Relaxed point defects in CsSbO2 (C2/c)

Each is one defect in a periodic cell, named by the atoms that it adds and removes. Nearby atoms may have rearranged, and its site needn't be the most stable one. Unless it was free, the lattice is the bulk crystal's, which may come from another functional.

One O vacancy (Cs12O23Sb12, charge +2), loosely relaxed in r2SCAN:
47
Lattice="0 10.0114 0 5.8795 0 -9.4955 -6.2949 5.0057 -9.4886" pbc="T T T"
O -1.075 10.332 -15.973
Sb 1.38 4.231 -15.446
Cs 1.466 8.508 -15.376
O -0.145 5.456 -15.173
O -2.445 9.565 -13.465
O 1.47 4.57 -13.297
Cs -4.043 6.444 -13.099
Sb -3.934 10.798 -13.078
Cs 0.055 11.474 -13.11
Sb -0.05 5.803 -13.038
O -1.595 4.591 -12.817
O 2.553 9.499 -12.803
O -0.018 5.404 -10.9
O -3.735 10.2 -10.927
O 4.142 10.36 -10.898
Sb -5.306 9.105 -10.778
Cs 2.4 3.474 -10.693
Sb -1.563 4.194 -10.7
Cs -1.297 8.501 -10.74
Cs -5.521 13.543 -10.71
Sb 2.588 9.17 -10.642
O -3.089 5.434 -10.463
O 1.101 10.454 -10.457
O -1.558 4.535 -8.544
O 2.628 9.574 -8.521
Cs 5.1 1.409 -8.319
Sb -3.044 5.817 -8.341
Sb 4.704 6.109 -8.258
Sb 1.11 10.829 -8.307
Cs -2.878 11.542 -8.318
O 3.303 4.79 -8.153
Cs 0.808 6.52 -8.244
O -4.593 4.623 -8.081
O -0.439 9.629 -8.084
O -2.989 5.486 -6.18
O 1.139 10.479 -6.175
Sb 3.57 4.172 -6.048
Cs -0.483 3.512 -5.912
Sb -0.392 9.25 -5.94
Cs 3.559 8.665 -5.84
O 2.112 5.447 -5.65
O -1.921 10.471 -5.679
O -0.287 9.598 -3.81
Cs -1.882 6.472 -3.584
Sb -1.838 10.783 -3.522
O 0.741 4.586 -3.208
O -0.129 5.406 -0.298

One interstitial Sb atom (Cs12O24Sb13, charge +3), loosely relaxed in r2SCAN:
49
Lattice="0 10.0114 0 5.8795 0 -9.4955 -6.2949 5.0057 -9.4886" pbc="T T T"
Cs -1.146 6.489 -17.667
O -1.12 10.511 -15.615
Sb 1.462 3.757 -15.516
Cs 1.36 8.639 -15.469
Cs -2.633 13.553 -15.348
O 0.388 5.333 -15.167
O -2.822 9.693 -13.272
O 1.553 4.015 -13.142
Sb 0.377 5.708 -13.035
Cs -0.192 11.396 -12.971
O -1.413 4.896 -12.891
O 2.432 9.732 -12.896
O -4.375 10.402 -11.068
O 0.203 5.392 -10.952
O 3.899 10.862 -11.048
Sb -1.413 4.288 -10.841
Cs -1.598 8.516 -10.822
Sb 2.615 9.361 -10.692
Cs -5.459 13.652 -10.601
O 4.867 5.492 -10.409
O -2.891 5.613 -10.382
O 0.891 10.249 -10.437
Cs 2.235 3.428 -10.095
O -1.199 4.56 -8.696
O -5.629 9.564 -8.584
O 2.675 9.682 -8.599
Cs -2.924 11.328 -8.518
Sb -2.714 5.718 -8.38
Cs 1.191 6.662 -8.386
Sb 5.087 5.874 -8.272
Sb 0.984 10.679 -8.34
O 3.575 4.655 -7.988
O -0.476 9.38 -8.024
O -4.044 4.334 -7.947
Cs 0.088 3.402 -6.378
O 1.166 10.347 -6.21
Sb 3.634 4.294 -5.888
Sb -0.412 9.231 -5.912
O 2.053 5.489 -5.771
O -1.877 10.588 -5.71
O -2.515 4.372 -5.545
Sb 1.836 5.796 -3.681
O -0.338 9.832 -3.728
Sb -1.94 10.921 -3.652
Cs 2.203 1.552 -3.596
Sb -2.161 3.918 -3.645
O 0.216 4.526 -3.537
Cs -1.723 7.115 -3.419
Sb 0.445 4.194 -1.154

One Cs vacancy (Cs11O24Sb12, charge -1), loosely relaxed in r2SCAN:
47
Lattice="0 10.0114 0 5.8795 0 -9.4955 -6.2949 5.0057 -9.4886" pbc="T T T"
O -1.11 10.497 -15.671
Cs -2.437 13.831 -15.603
Cs 1.278 8.405 -15.542
Sb 1.56 4.16 -15.316
O 0.07 5.423 -15.095
O -2.57 9.576 -13.315
O 1.605 4.549 -13.168
Cs -4.082 6.453 -13.052
Sb -4.087 10.818 -13.051
Cs -0.084 11.519 -13.077
Sb 0.09 5.8 -12.975
O 2.389 9.563 -12.95
O -1.501 4.633 -12.785
O 3.925 10.402 -11.012
O 0.083 5.404 -10.854
O -4 10.425 -10.919
Sb 2.425 9.149 -10.803
Sb -1.459 4.193 -10.661
Cs -1.571 8.489 -10.676
Cs 2.711 3.404 -10.575
Sb -5.556 9.24 -10.625
O 0.913 10.387 -10.522
O -2.995 5.415 -10.395
O 5.107 5.499 -10.433
O 2.451 9.399 -8.655
O -1.371 4.564 -8.524
O -5.466 9.731 -8.534
Sb 1.052 10.75 -8.373
Sb 5.145 5.906 -8.308
Cs 1.103 6.512 -8.288
Cs -2.981 11.524 -8.329
Sb -2.925 5.746 -8.24
O 3.582 4.724 -8.085
O -0.515 9.587 -8.097
O -4.346 4.419 -7.968
O 1.123 10.407 -6.214
O -2.791 5.377 -6.088
Sb 3.666 4.238 -5.99
Sb -0.427 9.204 -5.961
Cs -0.326 3.479 -5.93
O -1.957 10.428 -5.757
O 2.114 5.427 -5.694
O -0.386 9.621 -3.833
Sb -1.965 10.803 -3.633
Cs -1.786 6.521 -3.545
O 0.683 4.582 -3.302
Cs 0.547 8.824 -1.001

One interstitial O atom (Cs12O25Sb12, charge -2), loosely relaxed in r2SCAN:
49
Lattice="0 10.0114 0 5.8795 0 -9.4955 -6.2949 5.0057 -9.4886" pbc="T T T"
Cs -1.013 6.495 -17.752
Sb -1.147 10.759 -17.767
O -1.064 10.287 -15.647
Cs 1.51 8.566 -15.435
Cs -2.398 13.62 -15.443
O -0.059 5.755 -15.07
Sb 1.446 3.977 -15.028
O -2.605 9.527 -13.273
O 1.429 4.784 -13.115
Sb -0.092 6.062 -13.086
Sb -4.029 10.875 -13.06
Cs -0.025 11.393 -12.998
O 2.56 9.894 -12.874
O -1.612 4.816 -12.824
O -4.035 10.513 -10.91
Cs 2.567 3.425 -10.767
O -0.078 5.644 -10.832
Sb 2.726 9.396 -10.779
O 4.119 10.723 -10.819
Sb -1.518 4.333 -10.709
Cs -1.61 8.478 -10.565
O -3.104 5.472 -10.443
O 5.08 5.451 -10.431
O 1.096 10.474 -10.426
O -1.493 4.567 -8.551
O 2.708 9.544 -8.551
O -5.488 9.558 -8.565
Cs 1.206 6.55 -8.402
Sb 1.143 10.704 -8.269
O -4.503 4.276 -8.179
Sb -3.136 5.628 -8.215
Cs -2.971 11.613 -8.236
O 3.626 4.514 -8.076
O -0.317 9.407 -8.133
O 1.233 10.202 -6.152
O -2.957 5.165 -6.116
Cs -0.384 3.624 -5.984
Sb 3.628 4.155 -5.926
Sb -0.324 9.005 -5.912
O -1.81 10.32 -5.867
O 2.211 5.511 -5.709
O -3.123 2.552 -4.733
O -0.384 9.338 -3.906
Sb -1.795 11.045 -3.911
Cs 2.049 1.419 -3.551
Cs -1.895 6.466 -3.56
O 0.667 4.737 -3.347
Sb 0.746 4.258 -1.228
Cs 0.627 8.536 -1.231
